Relaxed point defects in CdP2 (Pna21)

Each is one defect in a periodic cell, named by the atoms that it adds and removes. Nearby atoms may have rearranged, and its site needn't be the most stable one. Unless it was free, the lattice is the bulk crystal's, which may come from another functional.

One Cd vacancy (Cd15P32, charge +4), relaxed in r2SCAN+rVV10:
47
Lattice="0 10.8134 0 -9.9074 5.4067 0 0 5.4067 10.3447" pbc="T T T"
P -5.756 4.917 0.385
P -1.067 8.483 0.362
P -1.229 2.931 0.459
P -6.152 10.454 0.485
Cd -3.389 7.728 1.311
Cd -8.349 11.341 1.259
Cd -3.432 12.888 1.294
P -9.852 9.33 1.952
P -4.918 9.61 2.094
P -4.888 4.296 2.176
P -0.206 9.167 2.154
P -8.723 13.167 3.005
P -3.652 5.837 3.075
P -3.846 11.17 3.122
P -8.84 8.075 3.302
Cd -1.43 4.928 3.923
Cd -6.442 8.586 3.905
Cd -1.651 10.294 4.007
Cd -6.566 14.086 3.962
P -0.127 12.311 4.649
P -4.909 6.641 4.688
P -5.106 12.04 4.672
P -9.887 12.329 4.66
P -6.132 15.942 5.65
P -1.119 8.453 5.714
P -6.17 10.465 5.685
P -1.277 13.846 5.688
Cd -3.359 7.581 6.525
Cd -8.39 11.321 6.492
Cd -3.524 13.007 6.466
Cd -8.387 16.783 6.452
P -9.875 9.309 7.192
P -4.888 9.57 7.223
P -4.957 15.002 7.248
P -9.778 14.741 7.281
P -3.757 11.132 8.208
P -3.8 16.539 8.245
P -8.763 18.581 8.232
P -8.776 13.103 8.322
Cd -6.488 8.528 8.941
Cd -1.541 10.215 9.03
Cd -1.508 15.789 8.95
Cd -6.522 14.005 9.073
P -0.045 12.224 9.798
P -5.034 17.418 9.84
P -4.893 12.062 9.857
P -9.849 12.2 9.981

One Cd vacancy (Cd15P32, charge +1, atomic moments summing to 1.5 μB), relaxed in r2SCAN+rVV10:
47
Lattice="0 10.8134 0 -9.9074 5.4067 0 0 5.4067 10.3447" pbc="T T T"
P -1.193 3.01 0.503
P -6.121 5.07 0.521
P -1.144 8.448 0.524
P -6.151 10.504 0.513
Cd -3.41 7.611 1.311
Cd -8.391 11.372 1.301
Cd -3.418 12.927 1.333
P -9.827 9.328 2.046
P -9.736 14.824 1.972
P -4.91 4.214 2.093
P -4.897 9.591 2.082
P -8.716 13.225 3.043
P -3.73 5.747 3.077
P -8.752 7.767 3.072
P -3.774 11.111 3.126
Cd -1.457 10.253 3.802
Cd -1.482 4.887 3.878
Cd -6.463 8.591 3.876
Cd -6.5 14.055 3.918
P -0.046 6.918 4.629
P -0.064 12.305 4.641
P -4.973 6.615 4.67
P -5.033 12.019 4.682
P -1.17 8.451 5.667
P -6.174 10.479 5.68
P -1.227 13.832 5.659
P -6.131 15.908 5.683
Cd -3.421 7.588 6.487
Cd -8.424 11.347 6.454
Cd -3.464 12.97 6.49
Cd -8.373 16.787 6.477
P -9.858 9.315 7.206
P -9.84 14.754 7.241
P -4.932 9.571 7.26
P -4.903 14.998 7.272
P -3.797 11.121 8.268
P -8.747 13.172 8.274
P -3.771 16.555 8.269
P -8.757 18.592 8.265
Cd -6.51 8.622 9.071
Cd -1.539 10.268 9.06
Cd -6.471 14.027 9.103
Cd -1.522 15.643 9.056
P -0.084 12.277 9.83
P -0.031 6.866 9.868
P -4.992 12.032 9.878
P -5.015 17.452 9.86

One Cd vacancy (Cd15P32, charge +3, atomic moments summing to 0.5 μB), relaxed in r2SCAN+rVV10:
47
Lattice="0 10.8134 0 -9.9074 5.4067 0 0 5.4067 10.3447" pbc="T T T"
P -5.784 4.904 0.386
P -1.205 2.971 0.485
P -1.114 8.478 0.46
P -6.163 10.475 0.499
Cd -3.389 7.696 1.338
Cd -8.39 11.349 1.266
Cd -3.406 12.885 1.301
P -9.816 9.31 2.025
P -0.005 9.337 2.082
P -4.924 9.601 2.095
P -4.899 4.289 2.176
P -8.713 13.193 3.011
P -3.669 5.82 3.09
P -3.83 11.15 3.121
P -8.768 7.869 3.19
Cd -1.45 4.892 3.892
Cd -6.448 8.586 3.903
Cd -1.571 10.302 3.942
Cd -6.561 14.068 3.979
P -0.03 6.929 4.621
P -4.941 6.641 4.689
P -5.066 12.038 4.686
P -0.105 12.319 4.661
P -1.153 8.451 5.68
P -6.18 10.483 5.676
P -1.253 13.857 5.683
P -6.133 15.937 5.673
Cd -8.418 11.338 6.443
Cd -3.382 7.577 6.507
Cd -3.482 12.999 6.48
Cd -8.394 16.784 6.471
P -9.862 9.331 7.2
P -4.906 9.576 7.221
P -9.822 14.757 7.258
P -4.948 14.987 7.266
P -3.775 11.128 8.225
P -8.793 13.133 8.279
P -3.796 16.535 8.251
P -8.773 18.594 8.25
Cd -6.494 8.524 8.941
Cd -1.54 10.245 9.049
Cd -1.533 15.687 8.996
Cd -6.53 14.011 9.092
P -0.087 12.263 9.815
P -5.027 17.421 9.849
P -4.91 12.056 9.876
P -9.903 12.243 9.914

One P vacancy (Cd16P31, charge +1), loosely relaxed in r2SCAN+rVV10:
47
Lattice="0 10.8134 0 -9.9074 5.4067 0 0 5.4067 10.3447" pbc="T T T"
P -6.088 5.074 0.509
P -1.206 8.44 0.5
P -6.143 10.495 0.49
P -0.937 2.942 0.856
Cd -8.419 5.724 0.972
Cd -3.461 7.585 1.296
Cd -8.261 11.597 1.283
Cd -3.348 12.953 1.32
P -4.849 4.152 2.07
P -4.923 9.588 2.081
P -9.878 14.768 2.065
P -9.491 8.673 2.658
P -3.745 5.722 3.058
P -3.801 11.124 3.109
P -8.743 13.262 3.138
Cd -1.443 4.895 3.842
Cd -6.517 8.633 3.869
Cd -1.465 10.438 3.877
Cd -6.442 14.056 3.891
P -0.043 12.625 4.337
P -5.04 6.61 4.607
P -0.119 6.96 4.668
P -5.044 12.025 4.691
P -1.233 8.538 5.655
P -6.216 10.499 5.691
P -1.26 13.854 5.675
P -6.181 15.915 5.651
Cd -8.46 16.861 6.322
Cd -3.471 7.59 6.43
Cd -8.467 11.384 6.492
Cd -3.452 12.92 6.527
P -9.886 9.318 7.218
P -4.931 15.002 7.228
P -0.001 9.423 7.251
P -4.949 9.567 7.25
P -8.762 13.255 8.247
P -3.796 16.553 8.227
P -8.76 18.582 8.24
P -3.748 11.051 8.297
Cd -6.489 14.051 9.044
Cd -1.56 15.665 9.016
Cd -6.496 8.614 9.063
Cd -1.495 10.161 9.271
P -0.116 6.909 9.782
P -5.001 12.024 9.815
P -0.094 12.28 9.849
P -4.986 17.452 9.852

One P vacancy (Cd16P31, charge +3), relaxed in r2SCAN+rVV10:
47
Lattice="0 10.8134 0 -9.9074 5.4067 0 0 5.4067 10.3447" pbc="T T T"
P -6.074 5.08 0.477
P -1.179 8.414 0.499
P -6.128 10.471 0.502
P -0.981 2.928 0.732
Cd -8.419 5.625 0.911
Cd -3.447 7.605 1.262
Cd -8.191 11.65 1.268
Cd -3.41 13.007 1.261
P -4.875 4.176 2.067
P -4.866 9.621 2.075
P -9.885 14.759 2.084
P -0.067 3.23 2.705
P -3.792 5.77 3.032
P -3.79 11.209 3.081
P -8.746 13.247 3.146
Cd -1.583 5.02 3.918
Cd -1.556 10.309 3.882
Cd -6.459 14.058 3.881
Cd -6.285 8.687 3.979
P -0.075 12.553 4.327
P -5.016 6.607 4.639
P -0.09 6.934 4.687
P -5.024 12.062 4.685
P -1.165 13.918 5.641
P -6.173 15.899 5.636
P -1.23 8.486 5.668
P -6.175 10.539 5.731
Cd -8.416 16.752 6.447
Cd -3.455 7.582 6.471
Cd -8.443 11.394 6.51
Cd -3.459 12.976 6.501
P -9.85 9.299 7.237
P -4.944 15.001 7.225
P -0.028 9.394 7.26
P -4.884 9.604 7.264
P -3.778 16.522 8.222
P -8.712 18.559 8.245
P -3.718 11.114 8.289
P -8.772 13.252 8.252
Cd -6.447 8.621 9.046
Cd -1.577 15.598 9.022
Cd -6.513 14.047 9.068
Cd -1.497 10.237 9.218
P -0.121 6.837 9.755
P -4.996 12.058 9.805
P -4.983 17.424 9.81
P -0.038 12.269 9.86

One P vacancy (Cd16P31, charge -1), relaxed in r2SCAN+rVV10:
47
Lattice="0 10.8134 0 -9.9074 5.4067 0 0 5.4067 10.3447" pbc="T T T"
P -1.141 2.97 0.496
P -6.112 10.485 0.519
P -6.099 5.117 0.576
P -1.091 8.471 0.566
Cd -8.339 11.42 1.247
Cd -3.372 7.629 1.282
Cd -3.377 12.905 1.348
Cd -8.416 5.873 1.365
P -9.784 9.311 2.033
P -4.761 4.238 2.092
P -4.895 9.568 2.118
P -9.729 14.611 2.217
P -3.733 5.841 3.13
P -8.72 7.747 3.119
P -3.694 11.06 3.139
P -8.595 12.981 3.179
Cd -1.649 4.587 3.777
Cd -6.4 14.033 3.802
Cd -6.507 8.724 3.972
Cd -1.491 9.992 4.031
P -0.133 12.227 4.628
P -5.028 6.675 4.726
P -4.96 12.039 4.661
P -6.302 10.681 5.678
P -1.19 13.786 5.694
P -6.153 15.903 5.663
P -1.155 8.206 5.84
Cd -8.899 11.89 5.816
Cd -3.489 7.702 6.547
Cd -3.459 12.979 6.515
Cd -8.436 16.734 6.476
P -9.783 9.433 7.104
P -5.065 9.678 7.241
P -0.002 9.34 7.304
P -4.896 15.025 7.269
P -8.683 13.22 8.213
P -8.711 18.663 8.205
P -3.819 11.128 8.271
P -3.753 16.566 8.275
Cd -1.448 15.687 9.007
Cd -6.487 8.675 9.128
Cd -1.541 10.288 9.11
Cd -6.471 14.059 9.079
P -9.896 12.267 9.807
P -0.066 12.34 9.778
P -4.996 12.059 9.875
P -4.991 17.446 9.876

One P vacancy (Cd16P31, charge -3), loosely relaxed in r2SCAN+rVV10:
47
Lattice="0 10.8134 0 -9.9074 5.4067 0 0 5.4067 10.3447" pbc="T T T"
P -1.127 2.919 0.48
P -1.126 8.492 0.528
P -6.145 10.448 0.52
P -6.096 5.101 0.605
Cd -8.398 5.955 1.311
Cd -3.364 7.592 1.35
Cd -8.412 11.335 1.319
Cd -3.381 12.913 1.327
P -4.726 4.231 2.106
P -9.898 9.293 2.091
P -4.91 9.553 2.133
P -9.745 14.726 2.116
P -8.523 13.171 3.037
P -8.696 7.79 3.1
P -3.735 11.079 3.119
P -3.625 5.764 3.178
Cd -6.321 14.027 3.837
Cd -1.471 10.176 3.934
Cd -6.509 8.742 4.049
Cd -1.431 4.758 4.106
P -9.885 17.577 4.646
P -4.962 6.652 4.717
P -4.977 11.991 4.712
Cd -9.703 12.022 5.11
P -1.138 13.609 5.744
P -6.066 15.88 5.682
P -6.33 10.673 5.772
P -1.264 8.597 5.876
Cd -3.414 12.884 6.53
Cd -8.325 16.713 6.517
Cd -3.468 7.679 6.582
P -9.703 9.309 7.079
P -5.072 9.628 7.286
P -4.821 14.981 7.284
P -9.87 14.842 7.378
P -8.681 13.163 8.07
P -3.825 11.078 8.322
P -3.723 16.536 8.307
P -8.73 18.555 8.286
Cd -1.358 15.67 8.911
Cd -6.514 14.023 9.034
Cd -6.535 8.656 9.158
Cd -1.553 10.266 9.173
P -9.859 12.276 9.722
P -4.998 12.045 9.902
P -0.103 12.29 9.864
P -5.013 17.411 9.884

One P vacancy (Cd16P31, charge +2, atomic moments summing to 0.5 μB), loosely relaxed in r2SCAN+rVV10:
47
Lattice="0 10.8134 0 -9.9074 5.4067 0 0 5.4067 10.3447" pbc="T T T"
P -6.082 5.075 0.498
P -1.19 8.425 0.495
P -6.139 10.478 0.503
P -0.962 2.94 0.817
Cd -8.429 5.679 0.929
Cd -3.445 7.587 1.287
Cd -8.241 11.601 1.285
Cd -3.365 12.975 1.288
P -4.865 4.155 2.071
P -4.897 9.595 2.081
P -9.876 14.757 2.067
P -9.642 8.672 2.664
P -3.762 5.733 3.049
P -3.804 11.162 3.097
P -8.741 13.248 3.142
Cd -1.49 4.943 3.851
Cd -6.406 8.649 3.927
Cd -1.492 10.396 3.871
Cd -6.455 14.061 3.895
P -0.053 12.586 4.329
P -5.023 6.604 4.624
P -0.116 6.955 4.671
P -5.036 12.032 4.692
P -1.217 13.888 5.65
P -1.243 8.523 5.654
P -6.209 10.514 5.718
P -6.176 15.909 5.651
Cd -8.456 16.826 6.344
Cd -3.462 7.586 6.455
Cd -8.476 11.394 6.497
Cd -3.454 12.951 6.523
P -9.881 9.309 7.229
P -0.018 9.419 7.247
P -4.939 15.003 7.235
P -4.922 9.588 7.262
P -8.77 13.265 8.245
P -3.794 16.541 8.231
P -8.739 18.57 8.235
P -3.732 11.082 8.3
Cd -1.57 15.643 9.026
Cd -6.479 8.613 9.06
Cd -6.504 14.047 9.062
Cd -1.494 10.19 9.255
P -0.125 6.892 9.763
P -4.995 12.041 9.817
P -0.066 12.272 9.847
P -4.987 17.439 9.842

One P vacancy (Cd16P31, charge -2, atomic moments summing to 0.4 μB), loosely relaxed in r2SCAN+rVV10:
47
Lattice="0 10.8134 0 -9.9074 5.4067 0 0 5.4067 10.3447" pbc="T T T"
P -1.128 2.941 0.498
P -1.115 8.476 0.539
P -6.127 10.441 0.507
P -6.08 5.099 0.612
Cd -8.39 5.923 1.337
Cd -3.374 7.61 1.324
Cd -8.373 11.345 1.253
Cd -3.378 12.906 1.334
P -4.719 4.232 2.118
P -9.827 9.299 2.066
P -4.91 9.553 2.132
P -9.737 14.675 2.152
P -8.514 13.103 3.044
P -8.692 7.77 3.117
P -3.723 11.071 3.119
P -3.657 5.805 3.172
Cd -6.323 14.026 3.854
Cd -1.466 4.749 3.992
Cd -6.507 8.757 4.045
Cd -1.477 10.133 3.955
P -0.047 12.211 4.645
P -4.995 6.662 4.725
P -4.963 11.996 4.701
Cd -9.521 12.022 5.232
P -1.151 13.707 5.742
P -6.107 15.89 5.684
P -6.327 10.692 5.76
P -1.282 8.49 5.864
Cd -3.424 12.918 6.527
Cd -8.38 16.719 6.502
Cd -3.517 7.677 6.593
P -9.705 9.359 7.105
P -5.075 9.649 7.278
P -9.882 14.787 7.348
P -4.856 14.987 7.279
P -8.697 13.14 8.099
P -3.817 11.091 8.307
P -3.732 16.531 8.295
P -8.715 18.59 8.264
Cd -6.517 14.01 9.034
Cd -1.385 15.672 8.952
Cd -6.508 8.66 9.158
Cd -1.548 10.264 9.152
P -9.873 12.268 9.768
P -0.091 12.303 9.828
P -4.993 12.044 9.896
P -5 17.411 9.88

One interstitial Cd atom (Cd17P32, charge +2), relaxed in r2SCAN+rVV10:
49
Lattice="0 10.8134 0 -9.9074 5.4067 0 0 5.4067 10.3447" pbc="T T T"
P -1.145 3.019 0.483
P -6.128 5.148 0.497
P -6.138 10.505 0.549
P -1.209 8.438 0.566
Cd -8.365 5.964 1.339
Cd -3.442 7.557 1.341
Cd -8.399 11.296 1.291
Cd -3.352 12.904 1.278
P -4.777 4.219 1.938
P -9.838 9.303 2.086
P -4.888 9.568 2.102
P -9.848 14.758 2.087
P -3.747 5.708 3.112
P -8.719 7.764 3.127
P -3.721 11.09 3.095
P -8.81 13.159 3.135
Cd -6.206 13.66 3.396
Cd -1.554 4.741 3.888
Cd -6.49 8.673 3.893
Cd -1.508 10.233 3.936
P -5.032 6.624 4.623
P -0.159 6.776 4.691
P -4.924 11.974 4.71
P -0.046 12.254 4.707
Cd -8.07 14.481 5.3
P -1.27 8.337 5.698
P -6.147 10.483 5.691
P -1.188 13.792 5.718
P -6.105 16.017 5.808
Cd -3.521 7.532 6.511
Cd -8.399 11.292 6.505
Cd -3.433 12.994 6.533
Cd -8.277 17.138 6.595
P -9.833 14.662 7.195
P -9.899 9.358 7.272
P -4.907 9.582 7.269
P -4.902 14.992 7.316
P -3.763 11.131 8.262
P -8.71 13.129 8.286
P -3.773 16.54 8.315
P -8.748 18.737 8.415
Cd -6.436 8.682 9.12
Cd -1.513 10.312 9.095
Cd -6.497 14.062 9.121
Cd -1.543 15.68 9.109
P -4.982 12.073 9.831
P -0.052 6.847 9.852
P -0.079 12.312 9.894
P -5.021 17.451 9.876

One interstitial Cd atom (Cd17P32, charge -2), loosely relaxed in r2SCAN+rVV10:
49
Lattice="0 10.8134 0 -9.9074 5.4067 0 0 5.4067 10.3447" pbc="T T T"
P -1.198 2.978 0.441
P -6.231 10.535 0.419
P -1.234 8.478 0.488
P -6.329 5.005 0.643
Cd -3.541 7.582 1.167
Cd -8.463 11.404 1.24
Cd -3.479 13.005 1.266
Cd -8.513 5.969 1.399
P 0 3.966 1.986
P -4.972 9.616 1.98
P -4.929 4.182 2.124
P -9.787 14.651 2.078
P -3.807 5.791 3.044
P -8.742 7.887 3.04
P -3.794 11.113 2.992
P -8.652 13.125 3.135
Cd -1.523 10.17 3.784
Cd -1.595 4.822 3.865
Cd -6.504 8.741 3.853
Cd -6.398 14.012 4.005
P -0.115 12.318 4.546
P -5.058 6.709 4.613
P -0.017 6.738 4.634
P -4.839 12.046 4.73
P -1.182 8.303 5.58
P -6.116 10.564 5.623
P -1.282 13.794 5.66
P -6.197 16.013 5.656
Cd -2.618 11.288 6.178
Cd -3.501 7.66 6.448
Cd -8.498 16.769 6.386
Cd -8.351 11.305 6.465
P -9.851 9.306 7.136
P -9.846 14.67 7.147
P -4.857 15.092 7.156
P -5.14 9.47 7.294
P -8.689 13.162 8.192
Cd -2.966 13.403 8.165
P -3.856 16.689 8.241
P -8.839 18.55 8.218
P -3.995 10.858 8.473
Cd -6.439 14.102 8.939
Cd -1.523 10.179 8.959
Cd -1.553 15.739 8.963
Cd -6.703 8.641 9.166
P -0.031 6.86 9.78
P -0.201 12.278 9.788
P -5.11 17.529 9.834
P -5.256 11.936 9.899

One interstitial Cd atom (Cd17P32, charge -4), relaxed in r2SCAN+rVV10:
49
Lattice="0 10.8134 0 -9.9074 5.4067 0 0 5.4067 10.3447" pbc="T T T"
P -6.198 10.551 0.354
P -1.234 2.964 0.52
P -6.241 5.222 0.511
P -1.242 8.457 0.514
Cd -8.519 5.956 1.233
Cd -3.499 7.558 1.207
Cd -8.391 11.438 1.255
Cd -3.464 13.001 1.653
P -5.096 9.435 1.911
P -9.791 9.307 1.982
P -5.063 4.26 2.111
P -9.848 14.705 2.064
P -3.83 5.826 3.031
P -3.943 10.867 3.049
P -8.795 7.716 3.05
P -8.698 13.198 3.096
Cd -1.531 4.854 3.718
Cd -6.579 8.569 3.836
Cd -1.589 10.253 3.838
Cd -6.581 14.195 4.083
P -5.285 11.828 4.519
P -0.089 6.886 4.625
P -4.948 6.787 4.677
P -0.147 12.311 4.676
Cd -3.556 13.768 4.695
P -6.314 10.334 5.631
P -1.169 8.449 5.679
P -1.074 13.958 5.742
P -6.135 16.143 5.715
Cd -8.35 11.505 6.441
Cd -8.414 16.885 6.491
Cd -3.437 7.679 6.559
P -4.784 15.039 7.09
P -9.784 14.784 7.217
P -9.64 9.381 7.286
P -5.166 9.422 7.269
Cd -2.733 13.221 7.787
P -3.879 10.882 8.178
P -8.687 13.243 8.26
P -3.802 16.66 8.266
P -8.728 18.58 8.378
Cd -6.344 14.074 8.919
Cd -1.611 10.114 9.017
Cd -1.6 15.6 8.961
Cd -6.561 8.643 9.31
P -0.123 6.885 9.74
P -4.993 11.995 9.735
P -0.204 12.251 9.832
P -4.963 17.547 9.948

One interstitial P atom (Cd16P33, charge +1), relaxed in r2SCAN+rVV10:
49
Lattice="0 10.8134 0 -9.9074 5.4067 0 0 5.4067 10.3447" pbc="T T T"
P -1.172 2.951 0.484
P -6.117 5.051 0.522
P -6.13 10.467 0.545
P -1.178 8.406 0.565
Cd -8.388 5.908 1.235
Cd -3.436 7.501 1.258
Cd -8.37 11.388 1.279
Cd -3.388 12.925 1.389
P -9.731 9.278 1.918
P -4.847 4.136 2.098
P -4.877 9.526 2.086
P -9.773 14.721 2.081
P -8.669 7.725 2.989
P -3.724 5.687 3.075
P -3.747 11.044 3.115
P -8.604 13.196 3.115
Cd -1.335 5.056 3.591
Cd -6.463 8.545 3.829
Cd -1.456 10.276 3.899
Cd -6.359 14.04 3.99
P -0.039 12.368 4.596
P -4.933 6.619 4.656
P -9.864 12.304 4.672
P -4.873 11.778 4.931
P -0.82 3.362 5.446
P -1.136 8.42 5.65
P -6.277 10.293 5.721
P -6.146 15.973 5.686
P -3.166 11.451 6.349
Cd -3.043 13.927 6.435
Cd -8.428 16.794 6.438
Cd -3.357 7.519 6.47
Cd -8.369 11.396 6.572
P -9.839 14.761 7.22
P -5.194 9.211 7.279
P -9.765 9.371 7.329
P -4.975 15.114 7.331
P -3.946 10.717 8.191
P -8.711 13.239 8.271
P -3.767 16.6 8.343
P -8.785 18.527 8.304
Cd -1.545 10.188 9.055
Cd -6.475 14.024 9.13
Cd -1.528 15.644 9.109
Cd -6.625 8.514 9.274
P -4.999 11.948 9.75
P -0.057 6.846 9.771
P -0.164 12.234 9.848
P -4.995 17.442 9.948

One interstitial P atom (Cd16P33, charge +3), relaxed in r2SCAN+rVV10:
49
Lattice="0 10.8134 0 -9.9074 5.4067 0 0 5.4067 10.3447" pbc="T T T"
P -1.215 2.983 0.515
P -6.159 5.103 0.508
P -1.183 8.399 0.514
P -6.158 10.54 0.555
Cd -8.439 5.929 1.272
Cd -3.43 7.579 1.321
Cd -8.427 11.345 1.29
Cd -3.44 13 1.367
P -9.82 9.295 2.008
P -4.905 4.191 2.093
P -4.924 9.583 2.1
P -9.809 14.691 2.056
P -8.715 7.75 3.044
P -3.784 5.74 3.093
P -3.775 11.117 3.091
P -8.695 13.14 3.112
Cd -1.472 4.941 3.73
Cd -1.512 10.204 3.827
Cd -6.508 8.62 3.865
Cd -6.582 14.255 3.892
P -0.08 12.247 4.576
P -4.999 6.676 4.682
P -0.037 6.843 4.668
P -4.89 11.924 4.871
P -1.028 13.92 5.539
P -1.18 8.395 5.631
P -6.301 10.455 5.711
P -6.203 16.021 5.692
Cd -3.365 13.803 6.222
P -3.307 11.07 6.307
Cd -8.489 16.749 6.45
Cd -3.31 7.372 6.466
Cd -8.482 11.36 6.568
P -4.918 9.493 7.154
P -9.883 14.716 7.208
P -9.879 9.303 7.259
P -5.089 15.089 7.344
P -8.768 18.545 8.248
P -8.781 13.188 8.283
P -3.812 16.544 8.332
P -3.923 10.95 8.428
Cd -1.48 10.207 9.078
Cd -1.557 15.654 9.11
Cd -6.642 14.13 9.166
Cd -6.616 8.554 9.252
P -0.121 6.85 9.819
P -0.115 12.254 9.811
P -5.092 12.11 9.85
P -4.996 17.477 9.904

One interstitial P atom (Cd16P33, charge -1), relaxed in r2SCAN+rVV10:
49
Lattice="0 10.8134 0 -9.9074 5.4067 0 0 5.4067 10.3447" pbc="T T T"
P -1.359 3.042 0.3
P -6.162 5.081 0.514
P -1.225 8.392 0.496
P -6.169 10.499 0.576
Cd -8.442 5.966 1.195
Cd -3.46 7.542 1.339
Cd -8.415 11.459 1.295
Cd -3.483 12.992 1.308
P -0.108 4.081 1.827
P -9.903 14.763 2.035
P -4.93 4.18 2.109
P -8.218 8.432 2.126
P -4.849 9.604 2.116
P -3.715 5.666 3.1
P -3.77 11.177 3.1
P -8.742 13.251 3.078
P -8.306 6.922 3.79
Cd -1.453 4.781 3.856
Cd -1.582 10.207 3.899
Cd -6.53 14.137 3.94
Cd -6.324 8.642 4.07
P -0.065 6.863 4.608
P -4.852 6.573 4.742
P -5.039 12.079 4.678
P -0.244 12.162 4.845
P -1.169 8.384 5.679
P -6.141 10.544 5.723
P -1.231 13.887 5.717
P -6.113 15.937 5.726
Cd -8.414 11.372 6.456
Cd -3.488 13.04 6.487
Cd -3.369 7.522 6.593
Cd -8.372 16.786 6.589
P -9.861 9.387 7.239
P -9.79 14.702 7.194
P -4.868 9.61 7.268
P -4.973 14.972 7.332
P -3.786 11.189 8.259
P -8.768 13.146 8.279
P -3.823 16.502 8.341
P -8.73 18.675 8.266
Cd -1.508 10.318 8.904
Cd -6.46 8.66 9.069
Cd -1.575 15.617 9.068
Cd -6.571 14.05 9.189
P -0.218 6.869 9.764
P -0.07 12.313 9.772
P -5.037 12.036 9.868
P -5.064 17.434 9.884

One interstitial P atom (Cd16P33, charge -3), loosely relaxed in r2SCAN+rVV10:
49
Lattice="0 10.8134 0 -9.9074 5.4067 0 0 5.4067 10.3447" pbc="T T T"
P -6.154 10.523 0.392
P -1.197 2.999 0.53
P -6.197 5.165 0.505
P -1.174 8.42 0.576
Cd -8.5 5.962 1.159
Cd -3.405 7.436 1.211
Cd -8.318 11.407 1.387
Cd -3.464 13.021 1.52
P -4.934 9.401 1.85
P -9.811 9.34 2.052
P -9.79 14.731 2.102
P -5.06 4.22 2.159
P -3.774 10.857 2.936
P -8.701 7.75 2.996
P -3.764 5.72 3.062
P -8.637 13.247 3.197
Cd -6.494 8.632 3.775
Cd -1.555 4.788 3.917
Cd -1.48 10.304 3.873
P -5.356 11.739 4.138
Cd -6.62 14.483 4.227
P -4.854 6.859 4.603
P -0.062 12.341 4.609
P -0.068 6.897 4.666
P -4.399 13.396 5.026
P -6.22 10.385 5.597
P -1.114 8.489 5.694
P -1.121 13.844 5.742
P -6.154 16.47 5.798
Cd -3.353 7.69 6.515
Cd -8.355 11.404 6.493
Cd -8.497 16.917 6.505
P -4.856 15.333 7.146
P -5.04 9.486 7.228
P -9.738 14.769 7.24
P -9.785 9.395 7.287
Cd -3.117 13.055 7.282
P -3.788 10.83 8.339
P -8.677 13.211 8.322
P -3.796 16.812 8.349
P -8.741 18.65 8.347
Cd -6.303 14.107 8.864
Cd -1.974 15.123 8.867
Cd -1.44 10.235 9.087
Cd -6.534 8.679 9.169
P -0.206 6.847 9.714
P -4.979 11.985 9.748
P -0.062 12.29 9.901
P -5.021 17.594 9.97

One interstitial P atom (Cd16P33, charge +2, atomic moments summing to 0.5 μB), relaxed in r2SCAN+rVV10:
49
Lattice="0 10.8134 0 -9.9074 5.4067 0 0 5.4067 10.3447" pbc="T T T"
P -1.191 2.956 0.482
P -6.104 5.074 0.513
P -1.16 8.405 0.548
P -6.135 10.469 0.545
Cd -8.379 5.899 1.24
Cd -3.417 7.526 1.268
Cd -8.385 11.351 1.279
Cd -3.401 12.942 1.386
P -9.778 9.274 1.957
P -4.855 4.152 2.094
P -4.881 9.533 2.087
P -9.763 14.702 2.079
P -8.665 7.726 2.989
P -3.744 5.71 3.079
P -3.753 11.061 3.105
P -8.621 13.159 3.113
Cd -1.397 5.024 3.637
Cd -6.461 8.555 3.837
Cd -1.48 10.229 3.874
Cd -6.382 14.048 3.971
P -9.9 17.69 4.582
P -4.945 6.629 4.67
P -9.882 12.274 4.674
P -4.895 11.812 4.906
P -0.763 3.272 5.462
P -1.145 8.397 5.644
P -6.27 10.313 5.724
P -6.136 15.961 5.683
P -3.161 11.475 6.286
Cd -3.049 13.976 6.397
Cd -3.361 7.523 6.477
Cd -8.402 16.751 6.459
Cd -8.377 11.393 6.563
P -9.837 14.733 7.208
P -9.794 9.317 7.334
P -5.133 9.279 7.279
P -4.972 15.116 7.341
P -3.921 10.809 8.201
P -8.718 13.218 8.275
P -8.74 18.507 8.304
P -3.777 16.618 8.352
Cd -1.532 10.189 9.038
Cd -6.493 14.032 9.137
Cd -1.553 15.669 9.149
Cd -6.592 8.545 9.261
P -0.055 6.847 9.794
P -4.99 11.994 9.769
P -0.14 12.231 9.83
P -5.008 17.452 9.953

Cd in place of one P atom (Cd17P31, charge +3), relaxed in r2SCAN+rVV10:
48
Lattice="0 10.8134 0 -9.9074 5.4067 0 0 5.4067 10.3447" pbc="T T T"
P -1.191 8.431 0.44
P -1.223 3.024 0.535
P -6.142 10.439 0.499
P -6.122 5.108 0.583
Cd -8.446 11.221 1.069
Cd -8.361 6.089 1.317
Cd -3.457 7.679 1.317
Cd -3.439 12.93 1.343
P -9.872 14.697 2.007
P -4.752 4.276 2.089
P -9.858 9.341 2.095
P -4.972 9.578 2.132
P -8.187 13.45 2.311
P -3.723 5.858 3.136
P -8.761 7.795 3.149
P -3.791 11.109 3.121
Cd -1.701 4.593 3.867
Cd -6.51 8.616 3.926
Cd -6.333 14.118 3.922
Cd -1.599 10.212 4.039
Cd -9.421 12.682 4.343
P -5.024 6.667 4.724
P -4.988 12.05 4.693
P -0.108 12.248 4.669
P -6.141 10.485 5.66
P -1.193 13.785 5.726
P -6.17 15.921 5.697
P -1.256 8.308 5.78
Cd -3.46 12.992 6.534
Cd -8.421 16.758 6.486
Cd -3.515 7.589 6.568
Cd -8.266 11.243 6.763
P -9.878 14.714 7.227
P -9.858 9.318 7.254
P -4.997 9.609 7.311
P -4.939 14.988 7.269
P -3.817 11.144 8.282
P -8.772 13.204 8.319
P -3.827 16.531 8.29
P -8.745 18.57 8.285
Cd -1.589 10.2 9.046
Cd -1.563 15.702 8.988
Cd -6.5 14.033 9.074
Cd -6.517 8.618 9.185
P -0.175 12.248 9.741
P -0.129 6.872 9.866
P -5.005 12.048 9.872
P -5.028 17.423 9.888
